Relaxed structures from a DFT study of Cl at the Σ7 (321)[-111] symmetric tilt grain boundary in fcc Cu

They can include metastable forms and reference structures, such as a clean host or a free molecule. Learned potentials proposed many of the starting structures, and made any amorphous part.

A bicrystal and its third vector (ClCu199), relaxed in r2SCAN:
200
Lattice="8.2576 -3.8621 -0.0047 8.2576 7.7243 0.0105 0.001 0.032 24.5195" pbc="T T T"
Cu 5.234 -0.887 0.654
Cu 11.426 -0.894 0.66
Cu 9.363 2.965 0.667
Cu 15.556 2.97 0.659
Cu 3.3 0.566 1.048
Cu 7.427 4.427 1.046
Cu 13.62 4.433 1.037
Cu 9.489 0.559 1.053
Cu 9.492 -2.146 1.672
Cu 7.427 1.711 1.672
Cu 13.621 1.711 1.661
Cu 11.554 5.577 1.671
Cu 7.429 -0.764 1.841
Cu 5.366 3.096 1.844
Cu 11.561 3.099 1.838
Cu 9.494 6.964 1.849
Cu 7.429 -3.172 2.49
Cu 5.367 0.69 2.504
Cu 11.56 0.689 2.501
Cu 9.492 4.551 2.51
Cu 5.383 -1.775 2.996
Cu 3.324 2.088 3.01
Cu 9.516 2.088 3.009
Cu 7.449 5.947 3.012
Cu 3.286 -0.408 3.419
Cu 9.482 -0.406 3.427
Cu 7.414 3.452 3.425
Cu 13.607 3.454 3.411
Cu 11.554 4.785 3.95
Cu 1.236 0.926 3.952
Cu 7.433 0.928 3.954
Cu 5.365 4.784 3.953
Cu 7.437 -1.525 4.378
Cu 5.375 2.334 4.401
Cu 11.568 2.334 4.383
Cu 9.501 6.195 4.393
Cu 5.357 -0.14 4.893
Cu 11.553 -0.14 4.901
Cu 9.485 3.718 4.907
Cu 15.679 3.719 4.888
Cu 3.303 1.23 5.382
Cu 9.498 1.24 5.378
Cu 7.429 5.09 5.378
Cu 13.619 5.091 5.365
Cu 3.294 -1.258 5.82
Cu 9.49 -1.25 5.827
Cu 7.431 2.611 5.835
Cu 13.618 2.606 5.813
Cu 1.237 0.11 6.321
Cu 7.431 0.117 6.317
Cu 5.367 3.974 6.333
Cu 11.555 3.972 6.323
Cu 7.419 -2.359 6.778
Cu 5.364 1.505 6.822
Cu 11.559 1.509 6.814
Cu 9.486 5.358 6.816
Cu 5.357 -0.968 7.256
Cu 3.301 2.898 7.28
Cu 9.497 2.9 7.309
Cu 7.424 6.753 7.265
Cu 13.611 4.25 7.748
Cu 3.305 0.387 7.774
Cu 9.504 0.414 7.752
Cu 7.428 4.256 7.772
Cu 9.484 -2.099 8.195
Cu 7.434 1.777 8.213
Cu 13.618 1.776 8.202
Cu 11.543 5.621 8.214
Cu 7.429 -0.708 8.686
Cu 5.371 3.141 8.748
Cu 11.552 3.138 8.736
Cu 9.497 6.981 8.718
Cu 7.4 -3.199 9.191
Cu 5.347 0.695 9.273
Cu 11.558 0.71 9.26
Cu 9.453 4.552 9.29
Cu 5.349 -1.783 9.593
Cu 3.318 2.085 9.626
Cu 7.437 5.961 9.622
Cu 9.521 2.076 9.702
Cu 9.52 -0.467 10.077
Cu 3.287 -0.503 10.161
Cu 7.426 3.381 10.155
Cu 13.587 3.381 10.153
Cu 1.226 0.895 10.512
Cu 7.425 0.949 10.547
Cu 5.371 4.811 10.552
Cu 11.496 4.77 10.557
Cu 7.408 -1.555 11.039
Cu 5.486 2.402 11.416
Cu 11.652 2.393 11.473
Cu 9.587 6.251 11.452
Cu 5.317 -0.163 11.709
Cu 11.597 -0.17 11.659
Cu 15.564 3.684 11.716
Cu 3.325 1.242 11.832
Cu 9.408 3.629 11.766
Cu 7.456 5.115 11.824
Cu 13.564 5.123 11.83
Cu 9.557 1.144 11.942
Cu 0.996 0.737 12.897
Cu 13.356 0.962 12.911
Cu 7.075 1.125 12.927
Cu 11.275 4.768 12.919
Cl 8.528 -0.85 13.015
Cu 2.942 -0.556 13.315
Cu 13.234 3.354 13.336
Cu 7.043 3.44 13.393
Cu 4.976 -1.704 13.943
Cu 2.893 2.234 13.896
Cu 7.054 6.043 13.929
Cu 9.111 2.275 13.954
Cu 4.936 0.804 14.115
Cu 11.184 0.857 14.1
Cu 9.121 4.717 14.132
Cu 7.001 -3.13 14.209
Cu 4.952 3.237 14.781
Cu 11.175 3.236 14.807
Cu 9.098 7.083 14.846
Cu 6.974 -0.587 14.866
Cu 9.085 -2.03 15.317
Cu 13.227 1.833 15.295
Cu 7.013 1.864 15.317
Cu 11.143 5.688 15.31
Cu 2.91 0.483 15.682
Cu 9.127 0.521 15.744
Cu 7.051 4.346 15.738
Cu 13.232 4.32 15.739
Cu 4.949 -0.864 16.238
Cu 11.157 -0.854 16.207
Cu 9.105 3.008 16.261
Cu 15.294 2.984 16.256
Cu 7.018 -2.272 16.677
Cu 4.958 1.591 16.668
Cu 11.17 1.592 16.678
Cu 9.093 5.445 16.706
Cu 0.845 0.207 17.196
Cu 7.045 0.215 17.204
Cu 4.98 4.056 17.191
Cu 11.171 4.065 17.205
Cu 2.904 -1.162 17.662
Cu 9.1 -1.158 17.657
Cu 7.036 2.7 17.688
Cu 13.229 2.686 17.676
Cu 2.912 1.324 18.101
Cu 9.108 1.328 18.14
Cu 7.038 5.177 18.139
Cu 13.227 5.179 18.128
Cu 4.97 -0.049 18.611
Cu 11.167 -0.05 18.61
Cu 9.099 3.815 18.637
Cu 15.287 3.813 18.623
Cu 7.043 -1.441 19.108
Cu 4.977 2.419 19.11
Cu 11.172 2.42 19.112
Cu 9.108 6.289 19.119
Cu 9.101 -2.829 19.567
Cu 7.035 1.027 19.582
Cu 13.23 1.024 19.574
Cu 11.163 4.892 19.584
Cu 2.907 -0.324 20.052
Cu 9.101 -0.33 20.056
Cu 7.032 3.533 20.078
Cu 13.225 3.532 20.067
Cu 4.979 -1.7 20.485
Cu 2.914 2.161 20.486
Cu 9.107 2.161 20.506
Cu 7.042 6.022 20.505
Cu 7.033 -3.072 21.012
Cu 4.969 0.789 21.016
Cu 11.163 0.788 21.024
Cu 9.095 4.654 21.035
Cu 7.061 -0.637 21.561
Cu 4.994 3.224 21.566
Cu 11.186 3.226 21.567
Cu 9.124 7.093 21.565
Cu 9.089 -2.028 21.912
Cu 7.024 1.83 21.921
Cu 13.217 1.832 21.914
Cu 11.153 5.699 21.918
Cu 2.915 0.565 22.434
Cu 9.108 0.561 22.439
Cu 13.236 4.428 22.442
Cu 7.039 4.428 22.455
Cu 4.985 -0.854 22.827
Cu 11.176 -0.855 22.831
Cu 9.108 3.008 22.843
Cu 15.304 3.01 22.832
Cu 6.933 -2.319 23.694
Cu 4.865 1.539 23.704
Cu 11.056 1.54 23.716
Cu 8.998 5.41 23.705
Cu 0.895 0.259 23.985
Cu 7.089 0.256 23.989
Cu 5.018 4.119 23.995
Cu 11.214 4.123 23.99
Cu 2.883 -1.159 24.101
Cu 9.076 -1.165 24.107
Cu 7.004 2.694 24.113
Cu 13.199 2.699 24.105
